Relaxed crystal structures

MgRu2P (Cmcm), relaxed in r2SCAN:
{"group": "Cmcm", "cell": {"a": 3.115, "b": 12, "c": 6.103}, "sites": [["Mg", "4c", 0, 0.0074, 0.25], ["Ru", "8f", 0, 0.3559, 0.005], ["P", "4c", 0, 0.7855, 0.25]]}

LaMg2P2 (P-3m1), relaxed in r2SCAN:
{"group": "P-3m1", "cell": {"a": 4.25, "c": 7.111}, "sites": [["La", "1a", 0, 0, 0], ["Mg", "2d", "1/3", "2/3", 0.3672], ["P", "2d", "1/3", "2/3", 0.7373]]}

LaMg2P2 (P-3m1), relaxed in PBEsol:
{"group": "P-3m1", "cell": {"a": 4.232, "c": 7.019}, "sites": [["La", "1a", 0, 0, 0], ["Mg", "2d", "1/3", "2/3", 0.366], ["P", "2d", "1/3", "2/3", 0.742]]}

MgRh2P (Pnma), relaxed in r2SCAN:
{"group": "Pnma", "cell": {"a": 6.098, "b": 6.874, "c": 5.444}, "sites": [["Mg", "4c", 0.0192, 0.25, 0.0732], ["Rh", "8d", 0.1693, 0.5418, 0.337], ["P", "4c", 0.1164, 0.25, 0.5658]]}

MgRh2P (Cmcm), relaxed in r2SCAN:
{"group": "Cmcm", "cell": {"a": 3.068, "b": 10.696, "c": 6.924}, "sites": [["Mg", "4c", 0, 0.0261, 0.25], ["Rh", "8f", 0, 0.3585, 0.0413], ["P", "4c", 0, 0.7588, 0.25]]}

MgRu2P (Cmcm), no spin, relaxed in r2SCAN:
{"group": "Cmcm", "cell": {"a": 3.004, "b": 10.588, "c": 7.024}, "sites": [["Mg", "4c", 0, 0.0261, 0.25], ["Ru", "8f", 0, 0.3558, 0.0293], ["P", "4c", 0, 0.765, 0.25]]}
